Relaxed structures: I-42d ZnSnP2(110) on I-42d CdSnP2(110)

1 cell of ZnSnP2(110) on 1 of CdSnP2(110), with [1-11] along [1-11]; the film is strained by +5.0% and +2.5% in the plane and −1.7% along its normal. The learned potential PET-MAD placed the film on the substrate, for up to three pairs of terminations. DFT then relaxed up to 6 Å on each side of the interface, with the rest of the substrate held and the rest of the film rigid, and the same atoms of each slab alone.

The interface (11 Cd, 46 P, 23 Sn and 12 Zn atoms), relaxed in r2SCAN+rVV10:
92
Lattice="7.1345 0 0 -2.2365 6.7749 0 0 0 60.48" pbc="T T F"
P 2.388 6.079 7.761
P -0.136 2.598 8.034
Cd 2.161 3.69 8.535
Sn 6.722 0.167 8.558
Cd 1.385 6.757 10.072
Sn 5.981 3.425 10.188
P -1.054 5.945 10.183
P 3.621 2.551 10.27
Cd 7.121 0.014 12.331
P 0.04 2.584 12.265
Sn 2.427 3.386 12.319
P 2.462 5.911 12.297
Sn 3.567 0 14.389
P 3.601 2.514 14.356
Cd -1.118 3.388 14.389
P -1.046 5.955 14.422
P 2.521 5.955 16.446
Sn 0 0 16.479
P 0.034 2.514 16.512
Cd 2.449 3.388 16.479
P -1.084 5.902 18.536
Cd 3.567 0 18.569
P 3.64 2.567 18.602
Sn -1.118 3.388 18.569
P 0.072 2.567 20.626
Cd 0 0 20.659
Sn 2.449 3.388 20.659
P 2.483 5.902 20.692
Sn 3.567 0 22.749
P 3.601 2.514 22.716
Cd -1.118 3.388 22.749
P -1.046 5.955 22.782
Sn 0 0.006 24.832
Cd 2.45 3.386 24.836
P 2.526 5.95 24.798
P 0.034 2.524 24.881
Cd 3.571 0.013 26.9
Sn -1.117 3.393 26.95
P -1.068 5.913 26.876
P 3.63 2.575 26.964
Cd 0.026 0.03 28.98
Sn 2.468 3.409 29.035
P 2.516 5.927 28.996
P 0.05 2.603 29.058
Zn -1.089 3.382 31.006
P -1.009 5.805 31.011
Sn 1.347 6.77 31.045
P 3.732 2.57 31.076
P 0.173 2.571 32.878
Sn 0.03 0.004 32.996
Zn 2.492 3.379 32.961
P 2.54 5.831 33.067
P 3.649 2.448 34.841
Sn -1.085 3.393 34.923
Zn 1.376 6.773 34.933
P -0.933 5.966 35.021
P 2.629 5.971 36.803
Sn 2.486 3.396 36.882
Zn -2.185 6.77 36.883
P 0.086 2.447 36.962
Sn 3.604 0.007 38.842
Zn -1.068 3.384 38.84
P -1.034 5.835 38.762
P 3.748 2.582 38.919
P 0.18 2.583 40.719
Sn 0.037 0.008 40.798
Zn 2.5 3.383 40.799
P 2.535 5.834 40.878
P 3.651 2.448 42.677
Sn -1.081 3.395 42.758
P -0.938 5.97 42.835
Zn 1.381 6.771 42.755
P 2.629 5.971 44.635
Sn 2.486 3.396 44.714
Zn -2.185 6.77 44.715
P 0.086 2.447 44.794
P -1.034 5.835 46.593
Sn 3.604 0.007 46.673
Zn -1.068 3.384 46.671
P 3.748 2.582 46.751
P 0.169 2.59 48.543
Sn 0.037 0.015 48.625
Zn 2.493 3.381 48.619
P 2.524 5.849 48.725
P 3.667 2.407 50.525
Sn -1.102 3.403 50.604
P -0.927 5.972 50.674
Zn 1.41 6.735 50.692
Zn 6.842 0.155 52.129
Sn 2.231 3.682 52.124
P 0.044 2.525 52.674
P 2.501 6.036 52.719

The strained slab of I-42d ZnSnP2(110) alone (24 P, 12 Sn and 12 Zn atoms), relaxed in r2SCAN+rVV10:
48
Lattice="7.1345 0 0 -2.2365 6.7749 0 0 0 35.84" pbc="T T F"
P 3.619 2.658 6.981
P -1.077 5.901 7.034
Sn 3.34 0.302 7.604
Zn 5.71 3.552 7.607
P 0.186 2.584 9.026
Zn 2.522 3.333 9.013
Sn 0.02 0.019 9.095
P 2.557 5.786 9.176
P 3.646 2.46 10.975
Sn -1.083 3.401 11.078
Zn 1.368 6.768 11.08
P -0.951 5.977 11.155
P 2.629 5.971 12.948
Sn 2.486 3.396 13.028
Zn -2.185 6.77 13.028
P 0.086 2.447 13.107
P -1.034 5.835 14.907
Sn 3.604 0.007 14.987
Zn -1.068 3.384 14.985
P 3.748 2.582 15.064
Sn 0.037 0.008 16.944
P 0.18 2.583 16.864
Zn 2.5 3.383 16.944
P 2.535 5.834 17.023
P 3.651 2.448 18.823
Sn -1.081 3.395 18.903
Zn 1.381 6.771 18.901
P -0.938 5.97 18.98
P 2.629 5.971 20.78
P 0.086 2.447 20.939
Sn 2.486 3.396 20.86
Zn -2.185 6.77 20.86
P -1.034 5.835 22.739
Sn 3.604 0.007 22.819
Zn -1.068 3.384 22.817
P 3.748 2.582 22.896
P 0.169 2.59 24.688
Sn 0.037 0.015 24.771
Zn 2.493 3.381 24.764
P 2.524 5.849 24.87
P 3.667 2.407 26.671
Sn -1.102 3.403 26.749
P -0.927 5.972 26.82
Zn 1.41 6.735 26.838
Zn 6.842 0.155 28.274
Sn 2.231 3.682 28.269
P 0.044 2.525 28.819
P 2.501 6.036 28.864
